Relaxed structures: Im-3m Na(100) on Cmcm ZrGe2(010)

4 cells of Na(100) on 5 of ZrGe2(010), with [010] along [10-2]; the film is strained by +1.8% and +0.5% in the plane and −1.0% along its normal. The learned potential PET-MAD placed the film on the substrate, for up to three pairs of terminations. DFT then relaxed up to 6 Å on each side of the interface, with the rest of the substrate held and the rest of the film rigid, and the same atoms of each slab alone.

The interface (Ge40Na24Zr20), relaxed in r2SCAN+rVV10:
84
Lattice="-7.5247 3.81 0 -3.7623 -7.62 0 0 0 38.4" pbc="T T F"
Ge -6.584 -5.718 7.037
Ge -10.346 -1.908 7.037
Ge -6.584 -1.908 7.037
Ge -2.821 -1.908 7.037
Ge -6.584 1.902 7.037
Zr -8.467 -3.812 7.133
Zr -4.705 -3.812 7.133
Zr -8.467 -0.002 7.133
Zr -4.705 -0.002 7.133
Zr -0.943 -0.002 7.133
Ge -4.705 -5.717 9.159
Ge -8.467 -1.907 9.159
Ge -4.705 -1.907 9.159
Ge -0.942 -1.907 9.159
Ge -4.705 1.903 9.159
Zr -10.347 -3.813 9.962
Zr -6.585 -3.813 9.962
Zr -2.822 -3.813 9.962
Zr -6.584 -0.003 9.962
Zr -2.822 -0.003 9.962
Ge -6.584 -5.715 12.114
Ge -2.822 -5.715 12.114
Ge -8.465 -3.81 12.124
Ge -4.703 -3.81 12.124
Ge -6.584 -1.905 12.114
Ge -2.822 -1.905 12.114
Ge -8.465 0 12.124
Ge -4.703 0 12.124
Ge -0.941 0 12.124
Ge -6.584 1.905 12.114
Zr -4.703 -5.715 14.303
Zr -8.465 -1.905 14.303
Zr -4.703 -1.905 14.303
Zr -0.941 -1.905 14.303
Zr -4.703 1.905 14.303
Ge -10.346 -3.81 15.028
Ge -6.584 -3.81 15.028
Ge -2.822 -3.81 15.028
Ge -6.584 0 15.028
Ge -2.822 0 15.028
Ge -8.466 -3.802 16.788
Ge -4.702 -3.809 16.792
Ge -8.462 -0.005 16.788
Ge -4.703 0.002 16.787
Ge -0.939 0 16.787
Zr -6.581 -5.709 17.466
Zr -2.827 -5.713 17.515
Zr -6.576 -1.903 17.511
Zr -2.824 -1.909 17.467
Zr -6.582 1.907 17.478
Ge -0.948 -1.919 19.642
Ge -2.821 0.003 19.627
Ge -4.726 -5.71 19.715
Ge -6.591 -3.852 19.688
Ge -10.344 -3.833 19.73
Ge -2.811 -3.759 19.699
Ge -8.463 -1.902 19.674
Ge -4.679 -1.906 19.719
Ge -6.583 0.024 19.723
Ge -4.692 1.928 19.651
Na -6.713 -2.08 21.987
Na -10.231 -1.74 21.979
Na -1.086 -0.193 21.985
Na -4.57 0.182 21.979
Na -5.944 -5.089 22.439
Na -9.064 -4.435 22.386
Na -7.901 0.604 22.354
Na -3.494 -2.551 22.469
Na -2.797 -4.846 25.297
Na -6.585 -2.837 25.3
Na -0.939 -0.95 25.289
Na -4.679 0.888 25.289
Na -5.631 -5.746 27.532
Na -9.394 -3.841 27.532
Na -3.75 -1.936 27.532
Na -7.512 -0.031 27.532
Na -2.807 -4.79 29.564
Na -6.569 -2.885 29.564
Na -0.926 -0.98 29.564
Na -4.688 0.925 29.564
Na -5.622 -5.741 31.682
Na -9.385 -3.836 31.682
Na -3.741 -1.931 31.682
Na -7.503 -0.026 31.682

The strained slab of Im-3m Na(100) alone (Na24), relaxed in r2SCAN+rVV10:
24
Lattice="-7.5247 3.81 0 -3.7623 -7.62 0 0 0 24" pbc="T T F"
Na -2.809 -4.783 6.581
Na -6.572 -2.873 6.583
Na -0.931 -0.975 6.576
Na -4.694 0.929 6.575
Na -5.639 -5.737 8.688
Na -9.398 -3.836 8.689
Na -3.752 -1.925 8.693
Na -7.517 -0.017 8.695
Na -2.818 -4.788 10.839
Na -6.58 -2.881 10.842
Na -0.935 -0.971 10.845
Na -4.698 0.929 10.844
Na -5.642 -5.739 13.03
Na -9.405 -3.834 13.03
Na -3.761 -1.929 13.03
Na -7.523 -0.024 13.03
Na -2.818 -4.783 15.062
Na -6.58 -2.878 15.062
Na -0.937 -0.973 15.062
Na -4.699 0.932 15.062
Na -5.633 -5.734 17.179
Na -9.396 -3.829 17.179
Na -3.752 -1.924 17.179
Na -7.514 -0.019 17.179

The interface (Ge40Na24Zr20), relaxed in r2SCAN+rVV10:
84
Lattice="-7.5247 3.81 0 -3.7623 -7.62 0 0 0 40.32" pbc="T T F"
Ge -4.704 -5.716 7.388
Ge -8.466 -1.906 7.388
Ge -4.704 -1.906 7.388
Ge -0.941 -1.906 7.388
Ge -4.704 1.904 7.388
Zr -10.349 -3.811 8.066
Zr -6.587 -3.811 8.066
Zr -2.824 -3.811 8.066
Zr -6.587 -0.001 8.066
Zr -2.824 -0.001 8.066
Ge -6.582 -5.715 10.214
Ge -8.463 -3.81 10.229
Ge -4.701 -3.81 10.229
Ge -10.344 -1.905 10.214
Ge -6.582 -1.905 10.214
Ge -2.819 -1.905 10.214
Ge -8.463 0 10.229
Ge -4.701 0 10.229
Ge -0.939 0 10.229
Ge -6.582 1.905 10.214
Zr -4.703 -5.715 12.422
Zr -8.465 -1.905 12.422
Zr -4.703 -1.905 12.422
Zr -0.941 -1.905 12.422
Zr -4.703 1.905 12.422
Ge -10.346 -3.81 13.147
Ge -6.584 -3.81 13.147
Ge -2.822 -3.81 13.147
Ge -6.584 0 13.147
Ge -2.822 0 13.147
Ge -8.465 -3.81 14.895
Ge -4.703 -3.81 14.895
Ge -8.465 0 14.895
Ge -4.703 0 14.895
Ge -0.941 0 14.895
Zr -6.584 -5.715 15.62
Zr -2.822 -5.715 15.62
Zr -6.584 -1.905 15.62
Zr -2.822 -1.905 15.62
Zr -6.584 1.905 15.62
Ge -4.7 -5.711 17.806
Ge -10.351 -3.813 17.808
Ge -6.591 -3.809 17.81
Ge -2.824 -3.808 17.811
Ge -8.479 -1.909 17.812
Ge -4.705 -1.91 17.794
Ge -0.942 -1.908 17.805
Ge -6.604 -0.001 17.794
Ge -2.814 -0.001 17.79
Ge -4.71 1.91 17.796
Zr -4.717 -0.001 19.933
Zr -8.509 -3.817 19.994
Zr -4.684 -3.801 19.991
Zr -8.484 0.001 19.968
Zr -0.938 -0.003 19.952
Ge -6.562 -5.703 20.522
Ge -6.637 -1.928 20.547
Ge -2.832 -1.848 20.744
Ge -6.589 1.844 20.844
Ge -2.861 -5.719 21.167
Na -5.03 -1.639 22.946
Na -4.4 1.675 22.966
Na -2.047 -3.446 23.053
Na -7.62 3.446 23.058
Na -8.334 -2.579 23.39
Na -4.958 -5.02 23.473
Na -6.797 0.748 25.069
Na -2.84 -0.795 25.305
Na -7.621 -5.403 26.615
Na -5.897 -2.253 26.576
Na -2.218 -4.081 26.686
Na -11.154 -3.61 26.697
Na -4.848 -4.789 29.056
Na -8.61 -2.884 29.056
Na -2.966 -0.979 29.056
Na -6.729 0.926 29.056
Na -2.023 -3.833 31.088
Na -5.785 -1.928 31.088
Na -0.142 -0.023 31.088
Na -3.904 1.881 31.088
Na -4.839 -4.784 33.206
Na -8.601 -2.879 33.206
Na -2.958 -0.974 33.206
Na -6.72 0.931 33.206

The interface (Ge40Na24Zr20), relaxed in r2SCAN+rVV10:
84
Lattice="-7.5247 3.81 0 -3.7623 -7.62 0 0 0 40.32" pbc="T T F"
Ge -6.585 -5.717 7.348
Ge -2.823 -5.717 7.348
Ge -6.586 -1.907 7.348
Ge -2.823 -1.907 7.348
Ge -6.585 1.903 7.348
Ge -8.463 -3.806 7.372
Ge -4.7 -3.806 7.372
Ge -8.463 0.004 7.372
Ge -4.7 0.004 7.372
Ge -0.938 0.004 7.372
Zr -4.705 -5.72 9.66
Zr -8.467 -1.909 9.66
Zr -4.705 -1.909 9.66
Zr -0.943 -1.91 9.66
Zr -4.705 1.9 9.66
Ge -10.348 -3.815 10.149
Ge -6.586 -3.815 10.149
Ge -2.823 -3.815 10.149
Ge -6.586 -0.005 10.149
Ge -2.823 -0.005 10.149
Ge -8.465 -3.81 12.001
Ge -4.703 -3.81 12.001
Ge -8.465 0 12.001
Ge -4.703 0 12.001
Ge -0.941 0 12.001
Zr -6.584 -5.715 12.726
Zr -2.822 -5.715 12.726
Zr -6.584 -1.905 12.726
Zr -2.822 -1.905 12.726
Zr -6.584 1.905 12.726
Ge -4.703 -5.715 14.915
Ge -10.346 -3.81 14.905
Ge -6.584 -3.81 14.905
Ge -2.822 -3.81 14.905
Ge -8.465 -1.905 14.915
Ge -4.703 -1.905 14.915
Ge -0.941 -1.905 14.915
Ge -6.584 0 14.905
Ge -2.822 0 14.905
Ge -4.703 1.905 14.915
Zr -4.679 -3.76 17.046
Zr -8.487 -0.044 17.047
Zr -8.483 -3.825 17.081
Zr -4.686 0.02 17.08
Zr -0.939 0.002 17.064
Ge -6.58 -1.904 17.778
Ge -6.464 -5.682 17.977
Ge -2.923 -5.724 17.96
Ge -2.733 -1.894 17.953
Ge -6.696 1.887 17.977
Ge -8.473 -1.92 19.545
Ge -4.693 -1.893 19.578
Ge -4.704 1.917 19.606
Zr -2.787 -3.803 20.033
Zr -6.628 0.057 20.037
Zr -6.546 -3.851 20.061
Zr -10.53 -3.816 20.09
Zr -2.658 0.012 20.056
Ge -4.655 -5.572 20.923
Ge -8.491 1.815 21.038
Na -8.222 -1.737 22.491
Na -4.313 -2.368 22.559
Na -5.174 2.038 22.577
Na -1.67 0.398 23.185
Na -8.424 1.234 24.238
Na -6.578 -4.099 24.716
Na -10.452 -2.135 24.829
Na -4.932 -0.307 25.067
Na -5.813 2.594 26.92
Na -3.732 -3.155 26.952
Na -7.675 -1.279 27.03
Na -1.947 0.536 26.963
Na -6.668 -4.135 29.243
Na -10.431 -2.23 29.243
Na -4.787 -0.325 29.243
Na -8.549 1.58 29.243
Na -3.844 -3.179 31.275
Na -7.606 -1.274 31.275
Na -1.963 0.631 31.275
Na -5.725 2.536 31.275
Na -6.659 -4.129 33.393
Na -10.422 -2.224 33.393
Na -4.778 -0.319 33.393
Na -8.54 1.585 33.393
